Relaxed structures from a DFT study of Al on Si's site in HfSiO4 (I41/amd)

They can include metastable forms, forms that only their symmetry keeps from distorting, and reference structures, such as a clean host or a free molecule. Many lattices were held, and may come from another functional. Learned potentials proposed many of the starting structures, and made any amorphous part.

The perfect crystal (HfSiO4), relaxed in r2SCAN with the lattice held:
{"group": "I4_1/amd", "origin": 2, "cell": {"a": 6.581, "c": 5.971}, "sites": [["Hf", "4b", 0, 0.25, 0.375], ["O", "16h", 0, 0.0653, 0.6945], ["Si", "4a", 0, 0.25, 0.875]]}
